Relaxed point defects in Hf2NbC2 (C2/c)

Each is one defect in a periodic cell, named by the atoms that it adds and removes. Nearby atoms may have rearranged, and its site needn't be the most stable one. Unless it was free, the lattice is the bulk crystal's, which may come from another functional.

Ru in place of one Nb atom (C24Hf24Nb11Ru), relaxed in r2SCAN:
60
Lattice="-3.4633 0 10.5412 -10.0622 -4.9117 5.2616 20.1245 0 -10.5232" pbc="T T T"
C 15.117 -0.818 -7.883
Hf 13.254 -0.746 -6.556
C 11.481 -4.069 -5.265
C 11.396 -0.827 -5.235
C 16.979 -0.817 -5.248
Hf 9.633 -4.185 -3.943
Hf 12.362 -2.442 -3.91
Nb 15.181 -0.6 -3.926
Ru 9.633 -0.53 -3.942
C 7.786 -4.069 -2.619
C 7.871 -0.827 -2.65
C 13.381 -0.824 -2.628
Nb 5.976 -4.304 -1.304
Hf 3.204 -2.482 -1.309
Hf 8.817 -2.481 -1.342
Hf 6.013 -0.746 -1.329
Hf 11.543 -0.723 -1.303
C 4.183 -4.095 0.015
C 4.15 -0.818 -0.002
C 9.692 -0.814 0.001
C 15.247 -0.822 0.026
Hf 2.314 -4.195 1.325
Hf 7.902 -4.171 1.328
Hf -0.429 -2.461 1.319
Hf 5.106 -2.429 1.334
Hf 10.698 -2.429 1.322
Nb 2.351 -0.605 1.315
Nb 7.902 -0.602 1.328
Nb 13.453 -0.605 1.341
C 6.049 -4.088 2.649
C 0.557 -0.821 2.63
C 0.514 -4.055 2.69
C 6.112 -0.814 2.655
Nb -6.834 -4.304 3.942
Nb -1.282 -4.319 3.92
Hf -4.061 -2.482 3.948
Hf 1.506 -2.473 3.945
Nb 4.263 -4.305 3.978
Hf 6.987 -2.48 3.998
Hf -1.3 -0.724 3.95
Hf 4.261 -0.723 3.96
C -3.076 -4.094 5.262
C 2.46 -4.088 5.274
C 2.423 -0.824 5.284
Hf -4.937 -4.178 6.575
Hf 0.617 -4.178 6.605
Hf -2.161 -2.43 6.59
Hf 3.442 -2.442 6.566
Nb 0.623 -0.6 6.583
C -6.781 -4.089 7.905
C -1.245 -4.094 7.917
C -1.175 -0.817 7.905
Nb -8.584 -4.306 9.202
Hf -5.826 -2.474 9.234
Hf -3.02 -0.724 9.229
Nb -3.038 -4.318 9.259
C -10.369 -4.088 10.531
C -4.835 -4.055 10.49
Hf -6.634 -4.195 11.855
C -8.504 -4.095 13.165

Ru in place of one C atom (C23Hf24Nb12Ru), relaxed in r2SCAN:
60
Lattice="-3.4633 0 10.5412 -10.0622 -4.9117 5.2616 20.1245 0 -10.5232" pbc="T T T"
Hf 13.352 -0.726 -6.638
C 11.504 -4.059 -5.275
Ru 11.335 -1.122 -5.181
Hf 9.668 -4.091 -3.966
Nb 15.18 -0.643 -3.96
Hf 12.622 -2.568 -3.754
Nb 9.48 -0.515 -3.806
C 7.797 -4.059 -2.638
C 7.771 -0.777 -2.579
C 13.433 -0.83 -2.578
Nb 6.006 -4.3 -1.317
Hf 3.233 -2.474 -1.345
Hf 8.73 -2.459 -1.278
Hf 5.963 -0.708 -1.3
Hf 11.544 -0.713 -1.305
C 4.209 -4.094 -0.015
C 4.126 -0.819 0.004
C 9.7 -0.814 0.012
C 15.265 -0.784 0.029
Hf 7.902 -4.214 1.284
Hf -0.453 -2.38 1.346
Hf 5.124 -2.437 1.265
Hf 10.681 -2.424 1.309
Nb 2.339 -0.628 1.315
Nb 7.899 -0.599 1.324
Nb 13.475 -0.573 1.328
Hf 2.377 -4.116 1.358
C 6.029 -4.159 2.557
C 0.563 -0.788 2.639
C 6.09 -0.838 2.598
C 11.686 -0.802 2.617
C 0.476 -4.041 2.682
Hf 6.981 -2.622 3.695
Nb -6.862 -4.287 3.949
Nb 4.269 -4.301 3.95
Hf -4.051 -2.473 3.935
Hf -1.292 -0.703 3.931
Nb -1.312 -4.267 4.006
Hf 1.469 -2.456 3.979
Hf 4.296 -0.759 3.992
C -3.112 -4.075 5.275
C 2.478 -4.068 5.271
C -3.14 -0.837 5.251
C 2.409 -0.817 5.285
Hf -4.922 -4.208 6.599
Hf 0.618 -4.17 6.572
Hf -2.141 -2.426 6.562
Hf 3.341 -2.409 6.637
Nb 0.61 -0.595 6.589
C -1.228 -4.08 7.893
C -1.172 -0.825 7.888
C -6.724 -4.159 7.982
Nb -8.568 -4.298 9.231
Nb -3.042 -4.232 9.166
Hf -3.01 -0.756 9.231
Hf -5.779 -2.466 9.278
C -10.371 -4.077 10.525
C -4.841 -4.066 10.574
Hf -6.718 -4.147 11.86
C -8.54 -4.079 13.181

Zr in place of one Hf atom (C24Hf23Nb12Zr), relaxed in r2SCAN:
60
Lattice="-3.4633 0 10.5412 -10.0622 -4.9117 5.2616 20.1245 0 -10.5232" pbc="T T T"
C 15.123 -0.821 -7.894
Hf 13.272 -0.731 -6.576
C 11.421 -0.822 -5.258
C 16.976 -0.822 -5.251
Hf 9.629 -4.174 -3.944
Hf 12.409 -2.432 -3.942
Nb 9.629 -0.611 -3.944
Nb 15.183 -0.604 -3.939
C 7.779 -4.089 -2.624
C 7.837 -0.822 -2.63
C 13.391 -0.823 -2.625
Nb 5.987 -4.307 -1.311
Hf 3.204 -2.479 -1.311
Hf 8.761 -2.479 -1.305
Hf 5.987 -0.731 -1.312
Hf 11.543 -0.737 -1.302
C 4.193 -4.09 0
C 4.136 -0.821 0.007
C 9.69 -0.824 0.016
C 15.235 -0.804 0.009
Hf 2.344 -4.183 1.322
Hf 7.898 -4.18 1.327
Zr -0.433 -2.434 1.318
Hf 5.121 -2.433 1.321
Hf 10.675 -2.433 1.332
Nb 2.344 -0.6 1.322
Nb 7.898 -0.605 1.327
Nb 13.451 -0.6 1.332
C 0.5 -4.108 2.65
C 6.047 -4.089 2.644
C 0.56 -0.804 2.644
C 6.105 -0.824 2.637
Nb -6.852 -4.307 3.947
Hf -4.07 -2.479 3.947
Nb -1.296 -4.311 3.955
Nb 4.252 -4.302 3.954
Hf 1.476 -2.48 3.957
Hf 7.035 -2.479 3.959
Hf -1.297 -0.728 3.954
Hf 4.253 -0.737 3.955
C -8.644 -4.089 5.26
C -3.091 -4.09 5.265
C 2.462 -4.089 5.272
C 2.404 -0.823 5.278
Hf -4.94 -4.18 6.584
Hf 0.611 -4.18 6.592
Hf -2.165 -2.433 6.588
Hf 3.386 -2.432 6.596
Nb 0.612 -0.604 6.592
C -6.791 -4.089 7.905
C -1.239 -4.09 7.911
C -1.18 -0.822 7.905
Nb -8.581 -4.302 9.222
Nb -3.033 -4.311 9.222
Hf -5.805 -2.48 9.219
Hf -3.032 -0.728 9.222
C -10.376 -4.089 10.532
C -4.829 -4.108 10.527
Hf -6.673 -4.183 11.854
C -8.523 -4.09 13.176

Zr in place of one Nb atom (C24Hf24Nb11Zr), relaxed in r2SCAN:
60
Lattice="-3.4633 0 10.5412 -10.0622 -4.9117 5.2616 20.1245 0 -10.5232" pbc="T T T"
C 15.131 -0.821 -7.904
Hf 13.294 -0.723 -6.591
C 11.464 -0.818 -5.29
C 16.975 -0.824 -5.25
Hf 12.453 -2.435 -3.97
Hf 9.629 -4.195 -3.944
Zr 9.629 -0.717 -3.944
Nb 15.187 -0.598 -3.939
C 7.781 -4.097 -2.628
C 7.795 -0.818 -2.598
C 13.394 -0.816 -2.622
Nb 5.992 -4.306 -1.311
Hf 3.217 -2.477 -1.319
Hf 8.724 -2.483 -1.279
Hf 5.964 -0.723 -1.297
Hf 11.541 -0.72 -1.304
C 4.2 -4.084 -0.003
C 4.128 -0.821 0.016
C 9.69 -0.821 0.014
C 15.245 -0.825 0.017
Hf 2.348 -4.176 1.319
Hf 7.898 -4.183 1.327
Hf -0.433 -2.452 1.318
Hf 5.129 -2.43 1.319
Hf 10.666 -2.43 1.334
Nb 2.343 -0.602 1.322
Nb 7.898 -0.601 1.327
Nb 13.452 -0.602 1.331
C 6.05 -4.089 2.646
C 0.551 -0.825 2.636
C 6.105 -0.821 2.639
C 0.506 -4.082 2.664
Nb -6.857 -4.306 3.947
Hf 7.071 -2.483 3.932
Nb -1.307 -4.306 3.958
Nb 4.26 -4.3 3.957
Hf -4.083 -2.477 3.955
Hf 1.48 -2.468 3.967
Hf -1.3 -0.733 3.955
Hf 4.254 -0.72 3.957
C -8.647 -4.097 5.263
C -3.096 -4.085 5.271
C 2.465 -4.087 5.27
C 2.401 -0.816 5.275
Hf -4.94 -4.179 6.589
Hf 0.611 -4.179 6.587
Hf -2.165 -2.431 6.588
Hf 3.343 -2.435 6.623
Nb 0.609 -0.598 6.592
C -6.794 -4.087 7.906
C -1.233 -4.085 7.906
C -1.18 -0.824 7.903
Nb -8.589 -4.3 9.22
Nb -3.022 -4.306 9.218
Hf -5.81 -2.468 9.209
Hf -3.029 -0.733 9.221
C -10.379 -4.089 10.531
C -4.836 -4.082 10.512
Hf -6.677 -4.176 11.858
C -8.529 -4.084 13.179

Zr in place of one C atom (C23Hf24Nb12Zr), relaxed in r2SCAN:
60
Lattice="-3.4633 0 10.5412 -10.0622 -4.9117 5.2616 20.1245 0 -10.5232" pbc="T T T"
C 15.121 -0.776 -7.874
Hf 13.363 -0.613 -6.547
C 11.437 -3.931 -5.321
Hf 12.441 -2.426 -3.948
Nb 15.171 -0.567 -3.909
Hf 9.639 -4.236 -3.825
Nb 9.566 -0.523 -3.838
C 7.777 -4.09 -2.59
C 7.846 -0.765 -2.611
C 13.377 -0.83 -2.64
Nb 6.011 -4.269 -1.285
Hf 8.765 -2.469 -1.271
Hf 3.188 -2.448 -1.257
Hf 6.016 -0.722 -1.286
Hf 11.539 -0.72 -1.302
C 9.718 -0.773 0.031
C 4.224 -4.031 0.054
C 4.181 -0.827 0.06
C 15.251 -0.819 0.058
Hf 7.92 -4.295 1.236
Hf -0.372 -2.41 1.306
Nb 2.364 -0.577 1.321
Nb 7.957 -0.525 1.287
Hf 2.376 -4.056 1.388
Hf 5.161 -2.408 1.394
Hf 10.607 -2.415 1.398
Nb 13.45 -0.613 1.37
C -5.042 -4.097 2.641
C 0.537 -4.041 2.688
C 6.139 -3.992 2.721
C 0.58 -0.816 2.678
C 6.188 -0.894 2.752
Hf 7.965 -2.504 3.221
Nb -6.763 -4.334 3.959
Nb 4.197 -4.339 3.988
Nb -1.283 -4.242 3.979
Hf -4.112 -2.46 3.992
Hf 1.532 -2.446 3.967
Hf -1.287 -0.78 3.965
Hf 4.182 -0.589 3.957
Zr 6.14 -2.43 4.634
C 2.475 -4.093 5.306
C -3.109 -4.037 5.259
C -3.163 -0.847 5.262
C 2.413 -0.778 5.306
Hf -4.896 -4.187 6.626
Hf 0.638 -4.116 6.607
Hf 3.469 -2.407 6.572
Nb 0.642 -0.625 6.598
Hf -2.198 -2.43 6.654
C -6.798 -4.002 7.885
C -1.208 -4.041 7.942
C -1.154 -0.84 7.917
Nb -8.588 -4.255 9.236
Nb -3.017 -4.254 9.232
Hf -5.74 -2.448 9.21
Hf -3.013 -0.652 9.255
C -10.35 -4.102 10.538
C -4.818 -4.033 10.571
Hf -6.682 -4.104 11.873

Ca in place of one Hf atom (C24CaHf23Nb12), relaxed in r2SCAN:
60
Lattice="-3.4633 0 10.5412 -10.0622 -4.9117 5.2616 20.1245 0 -10.5232" pbc="T T T"
C 15.113 -0.829 -7.891
Hf 13.266 -0.723 -6.581
C 16.97 -0.832 -5.251
C 11.414 -0.828 -5.248
Hf 12.486 -2.425 -3.988
Ca 9.629 -3.915 -3.944
Nb 9.629 -0.551 -3.944
Nb 15.189 -0.611 -3.929
C 7.689 -4.082 -2.572
C 7.844 -0.828 -2.64
C 13.382 -0.829 -2.626
Nb 5.951 -4.319 -1.285
Hf 3.223 -2.484 -1.321
Hf 11.524 -0.769 -1.317
Hf 5.992 -0.723 -1.307
Hf 8.693 -2.47 -1.245
C 4.178 -4.094 0.02
C 4.146 -0.829 0.003
C 9.685 -0.831 0.015
C 15.191 -0.843 -0.024
Hf 2.346 -4.177 1.33
Hf 7.898 -4.206 1.327
Hf -0.433 -2.38 1.318
Hf 5.142 -2.441 1.31
Hf 10.653 -2.441 1.343
Nb 2.337 -0.601 1.303
Nb 7.898 -0.606 1.327
Nb 13.458 -0.601 1.35
C 0.492 -4.079 2.645
C 6.11 -0.831 2.638
C 6.052 -4.095 2.661
C 0.604 -0.843 2.678
Nb -6.817 -4.319 3.921
Hf 7.102 -2.47 3.898
Hf -1.311 -0.725 3.932
Nb -1.302 -4.303 3.956
Nb 4.251 -4.337 3.963
Hf -4.089 -2.484 3.956
Hf 1.466 -2.506 3.992
Hf 4.271 -0.769 3.971
C -8.555 -4.082 5.207
C -3.093 -4.087 5.266
C 2.468 -4.105 5.278
C 2.413 -0.829 5.28
Hf -4.932 -4.2 6.592
Hf 0.602 -4.2 6.585
Hf -2.165 -2.444 6.588
Hf 3.31 -2.425 6.642
Nb 0.607 -0.611 6.582
C -6.798 -4.105 7.898
C -1.236 -4.087 7.91
C -1.174 -0.832 7.904
Nb -8.58 -4.337 9.213
Nb -3.027 -4.303 9.22
Hf -5.795 -2.506 9.185
Hf -3.019 -0.725 9.244
C -10.381 -4.095 10.516
C -4.821 -4.079 10.531
Hf -6.675 -4.177 11.847
C -8.507 -4.094 13.157

Ca in place of one Nb atom (C24CaHf24Nb11), relaxed in r2SCAN:
60
Lattice="-3.4633 0 10.5412 -10.0622 -4.9117 5.2616 20.1245 0 -10.5232" pbc="T T T"
C 15.14 -0.818 -7.916
Hf 13.323 -0.725 -6.608
C 11.518 -0.822 -5.338
C 16.976 -0.825 -5.247
Hf 12.496 -2.441 -4
Hf 9.629 -4.247 -3.944
Ca 9.629 -0.934 -3.944
Nb 15.188 -0.59 -3.932
C 7.788 -4.095 -2.634
C 13.386 -0.802 -2.627
C 7.74 -0.822 -2.55
Nb 5.992 -4.302 -1.305
Hf 3.223 -2.478 -1.326
Hf 5.935 -0.725 -1.28
Hf 11.544 -0.689 -1.3
Hf 8.682 -2.488 -1.248
C 4.201 -4.082 0
C 4.119 -0.818 0.028
C 9.688 -0.814 0.001
C 15.246 -0.832 0.016
Hf 2.332 -4.177 1.309
Hf 7.898 -4.182 1.327
Hf -0.433 -2.5 1.318
Hf 5.133 -2.424 1.32
Hf 10.663 -2.424 1.334
Nb 2.346 -0.6 1.322
Nb 7.898 -0.591 1.327
Nb 13.449 -0.6 1.331
C 6.052 -4.083 2.645
C 0.55 -0.832 2.638
C 0.526 -4.051 2.718
C 6.107 -0.814 2.653
Nb -6.858 -4.302 3.94
Nb -1.318 -4.313 3.936
Hf 7.113 -2.488 3.902
Nb 4.27 -4.272 3.969
Hf -4.089 -2.478 3.961
Hf 1.501 -2.442 3.977
Hf -1.303 -0.737 3.959
Hf 4.252 -0.689 3.954
C -8.654 -4.095 5.27
C -3.097 -4.082 5.275
C 2.465 -4.076 5.274
C 2.41 -0.802 5.28
Hf -4.936 -4.175 6.59
Hf 0.607 -4.175 6.586
Hf -2.165 -2.424 6.588
Nb 0.608 -0.59 6.585
Hf 3.3 -2.441 6.653
C -6.795 -4.076 7.902
C -1.233 -4.082 7.902
C -1.181 -0.825 7.9
Nb -8.599 -4.272 9.208
Nb -3.011 -4.313 9.241
Hf -5.831 -2.442 9.199
Hf -3.026 -0.737 9.218
C -10.382 -4.083 10.531
C -4.855 -4.051 10.459
Hf -6.661 -4.177 11.867
C -8.53 -4.082 13.177

Ca in place of one C atom (C23CaHf24Nb12), relaxed in r2SCAN:
60
Lattice="-3.4633 0 10.5412 -10.0622 -4.9117 5.2616 20.1245 0 -10.5232" pbc="T T T"
Hf 13.38 -0.846 -6.76
Ca 11.815 -0.157 -4.75
Nb 15.135 -0.606 -3.957
Hf 9.641 -4.174 -3.929
Hf 12.482 -2.607 -3.854
Nb 9.416 -0.713 -3.905
C 13.379 -0.793 -2.657
C 7.756 -4.108 -2.628
C 7.79 -0.832 -2.633
Hf 11.531 -0.73 -1.373
Nb 5.977 -4.319 -1.319
Hf 3.214 -2.527 -1.332
Hf 8.701 -2.504 -1.278
Hf 5.977 -0.726 -1.337
C 4.093 -4.137 0.04
C 4.14 -0.828 -0.024
C 9.696 -0.85 -0.027
Hf 5.32 -2.416 1.209
Hf 7.893 -4.215 1.317
Hf -0.433 -2.482 1.31
Hf 10.696 -2.458 1.267
Nb 2.351 -0.638 1.335
Nb 7.913 -0.639 1.294
Nb 13.45 -0.615 1.311
Hf 2.765 -3.418 1.886
C 0.57 -4.124 2.539
C 6.08 -4.118 2.638
C 6.091 -0.879 2.595
C 0.52 -0.821 2.643
C 11.679 -0.843 2.598
Nb -1.295 -4.305 3.94
Hf -4.041 -2.5 3.917
Hf 7.051 -2.512 3.929
Hf 4.202 -0.851 3.904
Hf -1.324 -0.745 3.941
Nb -6.856 -4.313 3.954
Nb 4.284 -4.29 3.991
Hf 1.318 -2.46 4.104
C -8.658 -4.095 5.237
C -3.081 -4.1 5.222
C 2.446 -4.108 5.284
C -3.164 -0.849 5.264
C 2.383 -0.835 5.279
Hf -2.132 -2.451 6.542
Hf -4.913 -4.19 6.572
Hf 0.592 -4.206 6.556
Hf 3.306 -2.455 6.631
Nb 0.594 -0.624 6.598
C -6.779 -4.129 7.924
C -1.249 -4.12 7.92
C -1.182 -0.84 7.905
Nb -3.224 -4.207 8.966
Nb -8.599 -4.31 9.231
Hf -5.84 -2.494 9.243
Hf -3.031 -0.735 9.224
C -10.393 -4.111 10.525
C -4.824 -4.137 10.507
C -4.865 -0.835 10.562
Hf -6.705 -4.184 11.818
C -8.534 -4.096 13.158

Ti in place of one Hf atom (C24Hf23Nb12Ti), relaxed in r2SCAN:
60
Lattice="-3.4633 0 10.5412 -10.0622 -4.9117 5.2616 20.1245 0 -10.5232" pbc="T T T"
C 15.131 -0.818 -7.899
Hf 13.274 -0.736 -6.576
C 11.418 -0.827 -5.256
C 16.983 -0.816 -5.254
C 11.427 -4.093 -5.226
Ti 9.629 -4.3 -3.944
Hf 12.359 -2.437 -3.919
Nb 9.629 -0.597 -3.944
Nb 15.185 -0.601 -3.941
C 7.832 -4.093 -2.662
C 7.841 -0.827 -2.632
C 13.392 -0.824 -2.628
Nb 6.003 -4.303 -1.321
Hf 3.201 -2.477 -1.311
Hf 8.807 -2.486 -1.348
Hf 5.984 -0.736 -1.312
Hf 11.546 -0.721 -1.305
C 4.201 -4.09 -0.006
C 4.128 -0.818 0.011
C 9.692 -0.822 0.012
C 15.257 -0.807 0.037
Hf 2.346 -4.183 1.319
Hf 7.898 -4.172 1.327
Hf -0.433 -2.436 1.318
Hf 5.11 -2.43 1.331
Hf 10.686 -2.43 1.322
Nb 2.325 -0.598 1.324
Nb 7.898 -0.604 1.327
Nb 13.47 -0.598 1.329
C 0.495 -4.083 2.639
C 6.047 -4.09 2.648
C 0.539 -0.807 2.617
C 6.103 -0.822 2.641
Hf -4.067 -2.477 3.946
Hf -1.291 -0.726 3.943
Nb -6.869 -4.303 3.956
Nb -1.297 -4.309 3.955
Nb 4.258 -4.303 3.959
Hf 1.482 -2.474 3.952
Hf 6.989 -2.486 4.001
Hf 4.25 -0.721 3.958
C -3.091 -4.093 5.266
C 2.473 -4.085 5.276
C 2.404 -0.824 5.282
Hf -4.949 -4.177 6.584
Hf 0.62 -4.177 6.593
Hf -2.165 -2.429 6.588
Hf 3.436 -2.437 6.572
Nb 0.61 -0.601 6.595
C -6.802 -4.085 7.901
C -1.238 -4.093 7.911
C -1.188 -0.816 7.907
Nb -8.587 -4.303 9.217
Nb -3.032 -4.309 9.222
Hf -5.812 -2.474 9.225
Hf -3.038 -0.726 9.234
C -10.376 -4.09 10.529
C -4.824 -4.083 10.538
Hf -6.676 -4.183 11.858
C -8.53 -4.09 13.182

Ti in place of one Nb atom (C24Hf24Nb11Ti), relaxed in r2SCAN:
60
Lattice="-3.4633 0 10.5412 -10.0622 -4.9117 5.2616 20.1245 0 -10.5232" pbc="T T T"
C 15.119 -0.82 -7.895
Hf 13.272 -0.733 -6.575
C 16.975 -0.821 -5.25
C 11.395 -0.817 -5.24
Hf 9.629 -4.188 -3.944
Hf 12.403 -2.433 -3.942
Ti 9.629 -0.586 -3.944
Nb 15.181 -0.601 -3.937
C 7.783 -4.089 -2.628
C 7.863 -0.817 -2.648
C 13.387 -0.822 -2.625
Nb 5.986 -4.306 -1.31
Hf 3.208 -2.48 -1.315
Hf 8.766 -2.478 -1.314
Hf 5.987 -0.733 -1.313
Hf 11.535 -0.726 -1.312
C 4.191 -4.09 0.002
C 4.139 -0.82 0.007
C 9.691 -0.822 0.01
C 15.242 -0.828 0.019
Hf 2.332 -4.183 1.322
Hf 7.898 -4.178 1.327
Hf -0.433 -2.444 1.318
Hf 5.118 -2.432 1.325
Hf 10.677 -2.432 1.328
Nb 2.346 -0.603 1.32
Nb 7.898 -0.602 1.327
Nb 13.449 -0.603 1.333
C 0.486 -4.105 2.634
C 6.046 -4.089 2.647
C 0.553 -0.828 2.635
C 6.104 -0.822 2.644
Nb -6.852 -4.306 3.946
Nb -1.296 -4.311 3.943
Nb 4.254 -4.305 3.96
Hf -4.074 -2.48 3.95
Hf 1.481 -2.475 3.96
Hf 7.03 -2.478 3.967
Hf -1.299 -0.731 3.953
Hf 4.26 -0.726 3.966
C -8.648 -4.089 5.263
C -3.089 -4.091 5.264
C 2.461 -4.089 5.271
C 2.408 -0.822 5.278
Hf -4.939 -4.181 6.586
Hf 0.61 -4.181 6.591
Hf -2.165 -2.432 6.588
Hf 3.392 -2.433 6.596
Nb 0.615 -0.601 6.59
C -6.791 -4.089 7.905
C -1.24 -4.091 7.912
C -1.18 -0.821 7.903
Nb -8.583 -4.305 9.216
Nb -3.033 -4.311 9.234
Hf -5.81 -2.475 9.216
Hf -3.031 -0.731 9.223
C -10.375 -4.089 10.53
C -4.816 -4.105 10.543
Hf -6.661 -4.183 11.855
C -8.52 -4.09 13.174

Ti in place of one C atom (C23Hf24Nb12Ti), relaxed in r2SCAN:
60
Lattice="-3.4633 0 10.5412 -10.0622 -4.9117 5.2616 20.1245 0 -10.5232" pbc="T T T"
C 15.117 -0.803 -7.902
Hf 13.303 -0.701 -6.584
C 11.474 -3.923 -5.278
Nb 15.167 -0.621 -3.958
Hf 9.652 -4.18 -3.892
Hf 12.558 -2.45 -3.881
Nb 9.538 -0.456 -3.694
C 7.79 -4.078 -2.608
C 7.77 -0.783 -2.564
C 13.425 -0.794 -2.587
Nb 5.988 -4.299 -1.315
Hf 3.185 -2.476 -1.277
Hf 8.76 -2.462 -1.278
Hf 5.982 -0.727 -1.285
Hf 11.569 -0.695 -1.285
C 4.192 -4.088 0.017
C 4.15 -0.82 0.044
C 9.713 -0.789 0.031
C 15.288 -0.77 0.02
Hf 7.922 -4.294 1.212
Hf 2.339 -4.145 1.342
Hf -0.392 -2.394 1.317
Hf 5.115 -2.437 1.313
Nb 2.359 -0.576 1.311
Nb 7.929 -0.557 1.308
Nb 13.47 -0.583 1.338
Hf 10.613 -2.422 1.371
C 6.083 -4.141 2.565
C 0.591 -0.788 2.65
C 0.574 -3.982 2.725
C 6.163 -0.874 2.71
Hf 7.545 -2.65 3.28
Nb -6.808 -4.315 3.945
Hf -1.284 -0.755 3.939
Nb 4.313 -4.262 3.965
Nb -1.295 -4.242 4.01
Hf -4.108 -2.478 3.963
Hf 1.547 -2.436 3.969
Hf 4.269 -0.679 3.986
Ti 6.721 -1.787 5.186
C -3.168 -0.861 5.232
C -3.116 -4.058 5.269
C 2.503 -4.059 5.295
C 2.432 -0.781 5.3
Hf -4.9 -4.196 6.622
Hf 0.634 -4.139 6.6
Hf -2.183 -2.436 6.624
Hf 3.452 -2.396 6.6
Nb 0.637 -0.618 6.592
C -6.756 -4.066 7.922
C -1.218 -4.073 7.918
C -1.151 -0.84 7.893
Nb -8.558 -4.281 9.234
Nb -3.033 -4.198 9.184
Hf -5.759 -2.445 9.239
Hf -2.994 -0.706 9.243
C -10.339 -4.097 10.519
C -4.808 -4.043 10.555
Hf -6.686 -4.112 11.873
C -8.521 -4.093 13.178

Be in place of one Hf atom (BeC24Hf23Nb12), relaxed in r2SCAN:
60
Lattice="-3.4633 0 10.5412 -10.0622 -4.9117 5.2616 20.1245 0 -10.5232" pbc="T T T"
C 15.131 -0.806 -7.893
Hf 13.266 -0.734 -6.579
C 16.985 -0.805 -5.256
C 11.408 -4.1 -5.205
C 11.407 -0.83 -5.242
Be 9.903 -4.648 -4.13
Hf 12.357 -2.432 -3.917
Nb 9.629 -0.557 -3.939
Nb 15.19 -0.599 -3.927
C 7.75 -4.046 -2.611
C 7.852 -0.818 -2.637
C 13.389 -0.829 -2.623
Hf 8.811 -2.472 -1.351
Nb 5.965 -4.293 -1.286
Hf 3.196 -2.473 -1.303
Hf 5.984 -0.724 -1.302
Hf 11.549 -0.723 -1.3
C 4.18 -4.092 0.013
C 4.134 -0.809 0.01
C 9.693 -0.821 0.014
C 15.264 -0.774 0.034
Hf 2.351 -4.184 1.334
Hf 7.897 -4.167 1.325
Hf -0.426 -2.402 1.318
Hf 5.107 -2.424 1.336
Hf 10.692 -2.421 1.32
Nb 2.33 -0.6 1.316
Nb 7.899 -0.599 1.329
Nb 13.504 -0.559 1.363
C 0.495 -4.064 2.648
C 0.559 -0.777 2.621
C 6.108 -0.826 2.647
C 6.052 -4.088 2.66
Nb -6.858 -4.298 3.949
Hf -4.062 -2.466 3.949
Hf -1.305 -0.69 3.905
Nb -1.293 -4.298 3.963
Nb 4.27 -4.31 3.976
Hf 1.477 -2.477 3.973
Hf 6.979 -2.483 4.011
Hf 4.256 -0.726 3.965
C -3.092 -4.086 5.268
C 2.492 -4.072 5.286
C 2.408 -0.824 5.284
Hf -4.943 -4.176 6.593
Hf 0.62 -4.176 6.594
Hf -2.158 -2.427 6.584
Hf 3.435 -2.42 6.585
Nb 0.603 -0.59 6.588
C -6.808 -4.078 7.902
C -1.237 -4.089 7.915
C -1.183 -0.807 7.906
Nb -8.59 -4.307 9.208
Nb -3.033 -4.303 9.223
Hf -5.802 -2.48 9.213
Hf -3.025 -0.729 9.234
C -10.378 -4.081 10.512
C -4.826 -4.064 10.543
Hf -6.684 -4.177 11.855
C -8.528 -4.084 13.181

Be in place of one Nb atom (BeC24Hf24Nb11), relaxed in r2SCAN:
60
Lattice="-3.4633 0 10.5412 -10.0622 -4.9117 5.2616 20.1245 0 -10.5232" pbc="T T T"
C 15.116 -0.826 -7.891
Hf 13.279 -0.754 -6.573
C 11.356 -0.819 -5.207
C 16.978 -0.827 -5.245
Be 9.824 -0.198 -4.088
Hf 9.629 -4.219 -3.94
Hf 12.387 -2.442 -3.926
Nb 15.184 -0.601 -3.922
C 7.791 -4.093 -2.629
C 7.843 -0.859 -2.619
C 13.38 -0.823 -2.625
Nb 5.98 -4.315 -1.299
Hf 3.199 -2.491 -1.309
Hf 8.772 -2.491 -1.318
Hf 5.961 -0.761 -1.294
Hf 11.536 -0.707 -1.316
C 4.186 -4.106 0.009
C 4.135 -0.819 0.017
C 9.696 -0.825 -0.008
Hf 2.329 -4.187 1.322
Hf 7.9 -4.174 1.33
Hf -0.426 -2.456 1.319
Hf 5.107 -2.431 1.337
Hf 10.697 -2.435 1.321
Nb 2.354 -0.6 1.325
Nb 7.899 -0.605 1.327
Nb 13.441 -0.606 1.335
C 0.497 -4.108 2.637
C 0.553 -0.834 2.639
C 6.05 -4.088 2.65
C 6.105 -0.817 2.661
Nb -6.85 -4.305 3.943
Nb -1.304 -4.346 3.898
Hf -4.063 -2.496 3.95
Nb 4.266 -4.278 3.979
Hf 1.501 -2.458 3.962
Hf 7.015 -2.483 3.984
Hf -1.298 -0.735 3.96
Hf 4.264 -0.705 3.97
C -8.654 -4.084 5.273
C -3.081 -4.107 5.262
C 2.454 -4.083 5.27
C 2.429 -0.825 5.286
Hf -4.933 -4.18 6.587
Hf 0.607 -4.187 6.593
Hf -2.161 -2.434 6.589
Hf 3.402 -2.448 6.596
Nb 0.618 -0.604 6.587
C -6.779 -4.079 7.911
C -1.238 -4.105 7.914
C -1.18 -0.824 7.903
Nb -8.587 -4.283 9.21
Hf -5.827 -2.455 9.224
Hf -3.027 -0.732 9.224
Nb -3.026 -4.311 9.251
C -10.372 -4.093 10.535
C -4.81 -4.103 10.526
C -4.881 -0.833 10.548
Hf -6.623 -4.216 11.877
C -8.508 -4.104 13.171
